Relaxed structures from a DFT study of P on Ge's site at the 30° Shockley partial in Ge (Fd-3m)

They can include metastable forms and reference structures, such as a clean host or a free molecule. Learned potentials proposed many of the starting structures, and made any amorphous part.

The defect in the perfect supercell (Ge575P, charge -1), relaxed in r2SCAN:
576
Lattice="20.8635 -19.6703 0 20.8635 19.6703 0 0 0 16.0607" pbc="T T T"
Ge 16.23 -13.935 -0.002
Ge 23.183 -13.936 -0.002
Ge 18.547 -13.115 -0.001
Ge 25.5 -13.115 -0.002
Ge 18.548 -10.656 -0.001
Ge 25.503 -10.658 -0.001
Ge 13.91 -9.836 -0.002
Ge 20.866 -9.837 -0.001
Ge 27.817 -9.83 0.002
Ge 20.865 -7.378 -0.001
Ge 27.776 -7.374 0.033
Ge 16.228 -6.558 -0.001
Ge 23.183 -6.558 0.001
Ge 30.087 -6.561 0.025
Ge 16.228 -4.099 -0.001
Ge 23.183 -4.099 0.001
Ge 30.14 -4.101 0.011
Ge 37.088 -4.1 -0.001
Ge 18.546 -3.279 -0.001
Ge 25.501 -3.28 0.004
Ge 32.441 -3.231 0.025
Ge 25.502 -0.821 0.002
Ge 32.437 -0.782 0.032
Ge 20.864 0 -0.001
Ge 27.82 -0.001 0.003
Ge 34.767 -0.001 0.001
Ge 27.818 2.458 0
Ge 23.182 3.279 -0.002
Ge 30.137 3.278 0
Ge 30.136 5.736 -0.002
Ge 32.455 6.555 -0.001
Ge 11.592 9.019 -0.001
Ge 13.896 12.303 0.043
Ge 19.704 -16.395 2.006
Ge 19.705 -13.936 2.006
Ge 26.662 -13.932 2.006
Ge 15.069 -13.115 2.006
Ge 22.023 -13.116 2.007
Ge 15.069 -10.656 2.006
Ge 22.025 -10.657 2.007
Ge 28.98 -10.651 2.007
Ge 10.433 -9.836 2.006
Ge 17.387 -9.837 2.007
Ge 24.342 -9.836 2.008
Ge 31.297 -9.826 2.009
Ge 10.434 -7.377 2.005
Ge 17.387 -7.378 2.006
Ge 24.322 -7.377 2.021
Ge 31.296 -7.367 2.01
Ge 12.751 -6.557 2.006
Ge 19.705 -6.559 2.007
Ge 26.629 -6.555 2.033
Ge 5.795 -4.098 2.005
Ge 12.751 -4.098 2.006
Ge 19.706 -4.101 2.007
Ge 26.655 -4.097 2.016
Ge 33.604 -4.103 2.009
Ge 8.114 -3.277 2.005
Ge 15.069 -3.278 2.006
Ge 22.023 -3.28 2.009
Ge 28.974 -3.276 2.011
Ge 35.923 -3.283 2.009
Ge 1.157 -0.822 2.005
Ge 8.114 -0.818 2.006
Ge 15.069 -0.819 2.005
Ge 22.024 -0.821 2.007
Ge 28.974 -0.817 2.016
Ge 35.928 -0.824 2.007
Ge 3.475 -0.001 2.006
Ge 10.432 0.003 2.006
Ge 17.387 0.001 2.005
Ge 24.342 -0.001 2.009
Ge 31.283 0.027 2.033
Ge 38.247 -0.005 2.006
Ge 3.478 2.458 2.006
Ge 10.434 2.462 2.005
Ge 17.386 2.46 2.002
Ge 24.341 2.458 2.006
Ge 31.288 2.477 2.02
Ge 38.249 2.454 2.006
Ge 5.796 3.28 2.006
Ge 12.752 3.283 2.004
Ge 19.704 3.28 2.004
Ge 26.66 3.278 2.008
Ge 33.614 3.276 2.007
Ge 12.751 5.742 2.002
Ge 19.703 5.739 2
Ge 26.659 5.737 2.006
Ge 33.615 5.735 2.007
Ge 8.116 6.561 2.006
Ge 15.065 6.573 1.995
Ge 22.022 6.558 2.003
Ge 28.977 6.557 2.007
Ge 15.058 9.039 1.984
Ge 22.02 9.016 2
Ge 28.978 9.015 2.005
Ge 17.383 9.838 1.994
Ge 24.339 9.835 2.003
Ge 17.361 12.296 1.984
Ge 24.339 12.294 2.001
Ge 19.688 13.111 1.995
Ge 26.658 13.114 2.004
Ge 19.701 15.569 2.002
Ge 22.019 16.389 2.004
Ge 33.621 -6.562 2.06
Ge 20.864 -17.214 4.014
Ge 23.182 -16.393 4.014
Ge 16.228 -13.936 4.014
Ge 23.184 -13.934 4.014
Ge 18.546 -13.116 4.014
Ge 25.502 -13.113 4.015
Ge 11.592 -10.656 4.014
Ge 18.547 -10.657 4.015
Ge 25.503 -10.654 4.016
Ge 13.91 -9.836 4.014
Ge 20.864 -9.837 4.016
Ge 27.82 -9.833 4.017
Ge 13.91 -7.377 4.014
Ge 20.856 -7.378 4.021
Ge 27.816 -7.374 4.025
Ge 9.274 -6.556 4.012
Ge 16.228 -6.558 4.015
Ge 23.17 -6.557 4.027
Ge 30.137 -6.56 4.02
Ge 9.274 -4.098 4.013
Ge 16.228 -4.099 4.014
Ge 23.18 -4.098 4.019
Ge 30.137 -4.099 4.018
Ge 37.088 -4.103 4.013
Ge 4.635 -3.279 4.012
Ge 11.591 -3.277 4.013
Ge 18.546 -3.281 4.013
Ge 25.498 -3.277 4.022
Ge 32.457 -3.278 4.02
Ge 4.636 -0.82 4.013
Ge 11.592 -0.818 4.013
Ge 18.547 -0.823 4.011
Ge 25.498 -0.819 4.02
Ge 32.45 -0.819 4.025
Ge 39.407 -0.824 4.014
Ge 6.954 0.001 4.013
Ge 13.91 0.002 4.013
Ge 20.864 -0.001 4.014
Ge 27.816 0.001 4.022
Ge 34.771 -0.003 4.017
Ge 6.956 2.46 4.014
Ge 13.91 2.461 4.011
Ge 20.864 2.458 4.011
Ge 27.817 2.46 4.018
Ge 34.772 2.455 4.016
Ge 9.274 3.282 4.013
Ge 16.227 3.284 4.007
Ge 23.182 3.278 4.013
Ge 30.132 3.29 4.026
Ge 37.09 3.275 4.014
Ge 9.276 5.74 4.014
Ge 16.225 5.744 4.003
Ge 23.182 5.737 4.01
Ge 30.134 5.745 4.02
Ge 11.594 6.561 4.012
Ge 18.545 6.56 4.007
Ge 25.5 6.557 4.012
Ge 32.455 6.556 4.015
Ge 11.594 9.02 4.013
Ge 18.541 9.019 4.005
Ge 25.5 9.015 4.01
Ge 13.913 9.839 4.013
Ge 20.861 9.835 4.007
Ge 27.819 9.835 4.012
Ge 20.856 12.294 4.003
Ge 27.821 12.294 4.01
Ge 16.224 13.108 4.013
Ge 23.177 13.112 4.007
Ge 23.18 15.571 4.011
Ge 18.542 16.387 4.012
Ge 20.861 19.667 4.013
Ge 13.906 12.295 4.061
Ge 19.704 -16.395 6.022
Ge 19.706 -13.936 6.022
Ge 26.663 -13.932 6.022
Ge 15.068 -13.116 6.022
Ge 22.024 -13.115 6.022
Ge 15.069 -10.657 6.022
Ge 22.025 -10.656 6.023
Ge 28.983 -10.651 6.024
Ge 10.432 -9.835 6.021
Ge 17.387 -9.837 6.023
Ge 24.343 -9.835 6.025
Ge 10.432 -7.377 6.02
Ge 17.384 -7.378 6.025
Ge 24.342 -7.376 6.028
Ge 31.299 -7.373 6.028
Ge 12.75 -6.557 6.021
Ge 19.701 -6.558 6.028
Ge 26.661 -6.557 6.035
Ge 5.797 -4.098 6.019
Ge 12.75 -4.098 6.021
Ge 19.704 -4.1 6.023
Ge 26.661 -4.098 6.028
Ge 33.611 -4.104 6.028
Ge 8.114 -3.277 6.02
Ge 15.068 -3.279 6.021
Ge 22.021 -3.279 6.026
Ge 28.98 -3.281 6.027
Ge 35.931 -3.286 6.024
Ge 1.159 -0.822 6.021
Ge 8.114 -0.819 6.021
Ge 15.069 -0.821 6.02
Ge 22.022 -0.82 6.024
Ge 28.977 -0.822 6.027
Ge 35.93 -0.827 6.023
Ge 3.477 0 6.021
Ge 10.432 0.002 6.021
Ge 17.388 -0.002 6.017
Ge 24.339 0.001 6.027
Ge 31.296 -0.002 6.035
Ge 38.248 -0.005 6.023
Ge 3.479 2.458 6.021
Ge 10.434 2.461 6.021
Ge 17.388 2.456 6.013
Ge 24.34 2.459 6.023
Ge 31.294 2.457 6.028
Ge 38.249 2.454 6.022
Ge 5.797 3.28 6.022
Ge 12.752 3.281 6.02
Ge 19.705 3.278 6.017
Ge 26.658 3.28 6.025
Ge 33.613 3.276 6.024
Ge 12.753 5.739 6.02
Ge 19.704 5.737 6.015
Ge 26.658 5.738 6.022
Ge 33.614 5.734 6.023
Ge 8.117 6.56 6.023
Ge 15.073 6.554 6.018
Ge 22.023 6.557 6.017
Ge 28.976 6.561 6.027
Ge 15.069 9.011 6.016
Ge 22.023 9.015 6.015
Ge 28.976 9.018 6.023
Ge 10.438 9.838 6.025
Ge 17.387 9.835 6.016
Ge 24.341 9.835 6.017
Ge 17.391 12.294 6.016
Ge 24.344 12.294 6.013
Ge 19.708 13.11 6.017
Ge 26.661 13.114 6.016
Ge 19.703 15.569 6.019
Ge 22.021 16.39 6.019
Ge 33.619 -6.561 6.058
Ge 20.864 -17.215 8.029
Ge 23.182 -16.393 8.029
Ge 16.228 -13.937 8.03
Ge 23.184 -13.934 8.03
Ge 18.546 -13.116 8.03
Ge 25.502 -13.113 8.03
Ge 11.591 -10.657 8.03
Ge 18.547 -10.657 8.03
Ge 25.505 -10.654 8.031
Ge 13.909 -9.837 8.03
Ge 20.865 -9.836 8.031
Ge 27.824 -9.834 8.034
Ge 13.907 -7.378 8.03
Ge 20.866 -7.378 8.033
Ge 27.827 -7.375 8.041
Ge 9.273 -6.556 8.028
Ge 16.224 -6.558 8.031
Ge 23.186 -6.558 8.037
Ge 30.148 -6.56 8.041
Ge 9.273 -4.098 8.028
Ge 16.227 -4.099 8.03
Ge 23.183 -4.099 8.032
Ge 30.141 -4.102 8.033
Ge 37.089 -4.108 8.032
Ge 4.637 -3.278 8.027
Ge 11.591 -3.277 8.029
Ge 18.545 -3.279 8.03
Ge 25.501 -3.28 8.035
Ge 32.461 -3.289 8.041
Ge 4.637 -0.819 8.029
Ge 11.591 -0.819 8.029
Ge 18.545 -0.82 8.028
Ge 25.501 -0.821 8.033
Ge 32.455 -0.83 8.041
Ge 39.408 -0.826 8.029
Ge 6.955 0.002 8.029
Ge 13.91 0 8.027
Ge 20.863 0.001 8.03
Ge 27.819 -0.001 8.035
Ge 34.773 -0.006 8.033
Ge 6.957 2.46 8.029
Ge 13.912 2.458 8.026
Ge 20.863 2.459 8.027
Ge 27.818 2.457 8.032
Ge 34.773 2.452 8.031
Ge 9.275 3.282 8.029
Ge 16.232 3.272 8.021
Ge 23.181 3.279 8.029
Ge 30.137 3.275 8.036
Ge 37.09 3.275 8.03
Ge 9.278 5.741 8.03
Ge 16.232 5.728 8.022
Ge 23.181 5.738 8.027
Ge 30.136 5.734 8.032
Ge 11.596 6.562 8.028
Ge 18.547 6.556 8.022
Ge 25.499 6.558 8.028
Ge 32.454 6.554 8.031
Ge 11.6 9.021 8.032
Ge 18.547 9.014 8.024
Ge 25.499 9.017 8.027
Ge 13.921 9.837 8.025
Ge 20.865 9.834 8.022
Ge 27.816 9.838 8.029
Ge 20.874 12.293 8.022
Ge 27.818 12.296 8.026
Ge 16.229 13.102 8.025
Ge 23.189 13.112 8.021
Ge 23.184 15.571 8.026
Ge 18.543 16.385 8.028
Ge 20.862 19.667 8.029
Ge 13.907 12.295 8.06
Ge 19.704 -16.395 10.037
Ge 19.706 -13.936 10.037
Ge 26.664 -13.931 10.037
Ge 15.068 -13.117 10.037
Ge 22.024 -13.114 10.037
Ge 15.069 -10.658 10.037
Ge 22.027 -10.656 10.038
Ge 28.991 -10.65 10.038
Ge 10.431 -9.835 10.037
Ge 17.386 -9.837 10.037
Ge 24.346 -9.835 10.04
Ge 10.431 -7.377 10.036
Ge 17.386 -7.378 10.037
Ge 24.35 -7.377 10.044
Ge 31.352 -7.368 10.024
Ge 12.749 -6.557 10.037
Ge 19.703 -6.558 10.038
Ge 33.624 -4.155 10.024
Ge 5.796 -4.097 10.036
Ge 12.75 -4.098 10.037
Ge 19.705 -4.099 10.038
Ge 26.662 -4.099 10.043
Ge 8.113 -3.277 10.036
Ge 15.068 -3.278 10.037
Ge 22.023 -3.279 10.039
Ge 28.981 -3.281 10.04
Ge 35.929 -3.292 10.043
Ge 1.158 -0.823 10.037
Ge 8.115 -0.818 10.037
Ge 15.068 -0.82 10.036
Ge 22.023 -0.82 10.038
Ge 28.978 -0.823 10.042
Ge 35.931 -0.834 10.037
Ge 3.476 0 10.036
Ge 10.432 0.003 10.036
Ge 17.387 -0.001 10.036
Ge 24.341 0 10.04
Ge 38.247 -0.007 10.037
Ge 31.297 2.449 10.044
Ge 3.479 2.459 10.037
Ge 10.435 2.462 10.037
Ge 17.387 2.456 10.033
Ge 24.34 2.458 10.037
Ge 38.25 2.452 10.037
Ge 5.797 3.281 10.037
Ge 12.753 3.28 10.033
Ge 19.704 3.279 10.035
Ge 26.659 3.278 10.039
Ge 33.614 3.273 10.039
Ge 12.759 5.737 10.033
Ge 19.703 5.738 10.033
Ge 26.658 5.737 10.036
Ge 33.614 5.732 10.038
Ge 8.119 6.562 10.038
Ge 15.076 6.558 10.024
Ge 22.022 6.558 10.034
Ge 28.976 6.558 10.037
Ge 15.068 9.013 10.037
Ge 22.021 9.016 10.033
Ge 28.976 9.016 10.036
Ge 10.444 9.843 10.043
Ge 17.384 9.837 10.023
Ge 24.34 9.836 10.034
Ge 17.389 12.295 10.037
Ge 24.343 12.295 10.032
Ge 19.706 13.106 10.023
Ge 26.66 13.115 10.035
Ge 19.708 15.564 10.033
Ge 22.022 16.389 10.033
Ge 26.672 -6.557 10.053
Ge 33.694 -6.614 10.125
Ge 31.299 -0.013 10.053
Ge 20.864 -17.216 12.044
Ge 23.182 -16.392 12.044
Ge 16.227 -13.939 12.044
Ge 23.186 -13.933 12.045
Ge 18.545 -13.117 12.044
Ge 25.504 -13.111 12.045
Ge 11.591 -10.656 12.044
Ge 18.547 -10.658 12.045
Ge 25.508 -10.652 12.047
Ge 13.909 -9.836 12.044
Ge 20.864 -9.837 12.045
Ge 27.829 -9.832 12.045
Ge 13.909 -7.377 12.044
Ge 20.863 -7.378 12.044
Ge 9.272 -6.556 12.044
Ge 16.227 -6.557 12.045
Ge 23.18 -6.558 12.046
Ge 30.173 -6.554 12.023
Ge 37.103 -4.157 12.025
Ge 9.273 -4.098 12.044
Ge 16.228 -4.099 12.044
Ge 23.183 -4.099 12.047
Ge 30.136 -4.098 12.05
Ge 4.635 -3.277 12.043
Ge 11.591 -3.277 12.044
Ge 18.546 -3.279 12.045
Ge 25.502 -3.28 12.05
Ge 32.464 -3.315 12.023
Ge 4.637 -0.819 12.044
Ge 11.591 -0.819 12.044
Ge 18.546 -0.82 12.044
Ge 25.501 -0.821 12.048
Ge 39.404 -0.832 12.044
Ge 6.955 0.003 12.044
Ge 13.909 0.002 12.044
Ge 20.864 0 12.045
Ge 27.82 -0.002 12.049
Ge 34.772 -0.012 12.045
Ge 34.772 2.449 12.047
Ge 6.958 2.462 12.044
Ge 13.911 2.46 12.042
Ge 20.863 2.459 12.043
Ge 27.818 2.457 12.046
Ge 9.275 3.287 12.044
Ge 16.229 3.279 12.04
Ge 23.181 3.279 12.044
Ge 30.136 3.28 12.046
Ge 37.089 3.272 12.044
Ge 9.283 5.747 12.045
Ge 16.227 5.735 12.035
Ge 23.181 5.738 12.042
Ge 30.136 5.737 12.044
Ge 11.601 6.568 12.038
Ge 18.544 6.561 12.039
Ge 25.499 6.557 12.043
Ge 32.455 6.555 12.045
Ge 11.65 9.023 12.025
Ge 18.54 9.02 12.036
Ge 25.499 9.016 12.042
Ge 20.86 9.836 12.039
Ge 27.817 9.836 12.043
Ge 13.934 9.943 12.003
Ge 20.865 12.295 12.034
Ge 27.818 12.294 12.043
Ge 16.134 13.054 12.002
Ge 23.182 13.113 12.039
Ge 23.181 15.571 12.042
Ge 18.539 16.379 12.038
Ge 20.858 19.666 12.044
Ge 27.844 -7.374 12.062
Ge 32.46 -0.846 12.061
Ge 13.757 12.401 12.339
Ge 35.947 -3.319 14.03
Ge 17.386 2.46 14.049
Ge 12.752 3.283 14.05
Ge 19.704 3.28 14.05
Ge 12.754 5.742 14.045
Ge 19.702 5.739 14.047
Ge 15.07 6.566 14.039
Ge 22.021 6.558 14.049
Ge 15.057 9.021 13.99
Ge 22.02 9.017 14.046
Ge 10.475 9.833 14.03
Ge 17.377 9.842 14.042
Ge 24.339 9.836 14.049
Ge 17.377 12.302 13.99
Ge 24.339 12.294 14.049
Ge 19.696 13.109 14.039
Ge 19.702 15.567 14.045
Ge 22.019 16.39 14.049
Ge 19.7 -16.399 14.052
Ge 19.704 -13.939 14.052
Ge 26.668 -13.925 14.052
Ge 15.069 -13.116 14.052
Ge 22.022 -13.117 14.052
Ge 15.069 -10.657 14.052
Ge 22.025 -10.657 14.052
Ge 28.999 -10.631 14.054
Ge 10.432 -9.836 14.052
Ge 17.387 -9.837 14.052
Ge 24.343 -9.836 14.053
Ge 10.432 -7.377 14.051
Ge 17.387 -7.378 14.052
Ge 24.342 -7.377 14.051
Ge 31.257 -7.368 14.087
Ge 12.75 -6.557 14.052
Ge 19.705 -6.558 14.053
Ge 26.659 -6.56 14.062
Ge 5.795 -4.098 14.05
Ge 12.75 -4.098 14.052
Ge 19.705 -4.1 14.053
Ge 26.661 -4.101 14.057
Ge 33.593 -4.065 14.087
Ge 8.113 -3.277 14.051
Ge 15.068 -3.278 14.052
Ge 22.023 -3.279 14.054
Ge 28.98 -3.281 14.064
Ge 1.159 -0.821 14.05
Ge 8.114 -0.819 14.051
Ge 15.069 -0.819 14.051
Ge 22.023 -0.82 14.053
Ge 28.98 -0.822 14.057
Ge 35.916 -0.849 14.053
Ge 3.477 0.001 14.051
Ge 10.432 0.003 14.051
Ge 17.387 0.001 14.052
Ge 24.342 -0.001 14.055
Ge 31.297 0 14.062
Ge 38.237 -0.016 14.052
Ge 38.245 2.446 14.051
Ge 3.481 2.461 14.051
Ge 10.434 2.462 14.051
Ge 24.341 2.458 14.052
Ge 31.295 2.457 14.05
Ge 5.799 3.284 14.052
Ge 26.659 3.278 14.053
Ge 33.614 3.275 14.053
Ge 26.659 5.737 14.051
Ge 33.614 5.734 14.052
Ge 8.124 6.574 14.053
Ge 28.977 6.557 14.052
Ge 28.977 9.016 14.051
Ge 26.657 13.114 14.05
P 33.114 -6.204 14.91
Ge 16.224 5.745 16.05
Ge 18.54 9.019 16.046
Ge 13.908 9.834 16.008
Ge 20.855 12.295 16.049
Ge 16.228 13.115 16.008
Ge 20.863 -17.216 16.059
Ge 23.18 -16.394 16.059
Ge 11.592 -10.656 16.059
Ge 13.91 -7.378 16.059
Ge 9.273 -6.556 16.059
Ge 9.273 -4.098 16.059
Ge 4.635 -3.279 16.058
Ge 11.591 -3.277 16.059
Ge 4.636 -0.82 16.058
Ge 11.592 -0.818 16.059
Ge 18.546 -0.82 16.059
Ge 39.405 -0.826 16.058
Ge 6.954 0.002 16.059
Ge 13.91 0.002 16.058
Ge 6.957 2.461 16.059
Ge 13.91 2.461 16.057
Ge 20.863 2.459 16.058
Ge 34.776 2.455 16.059
Ge 9.274 3.283 16.058
Ge 16.227 3.285 16.056
Ge 37.092 3.277 16.059
Ge 9.277 5.742 16.059
Ge 23.181 5.737 16.057
Ge 11.595 6.561 16.055
Ge 18.544 6.561 16.054
Ge 25.499 6.557 16.059
Ge 25.499 9.016 16.057
Ge 20.859 9.836 16.054
Ge 27.817 9.836 16.058
Ge 27.818 12.294 16.058
Ge 23.175 13.112 16.055
Ge 23.18 15.571 16.056
Ge 18.543 16.387 16.054
Ge 20.86 19.667 16.058
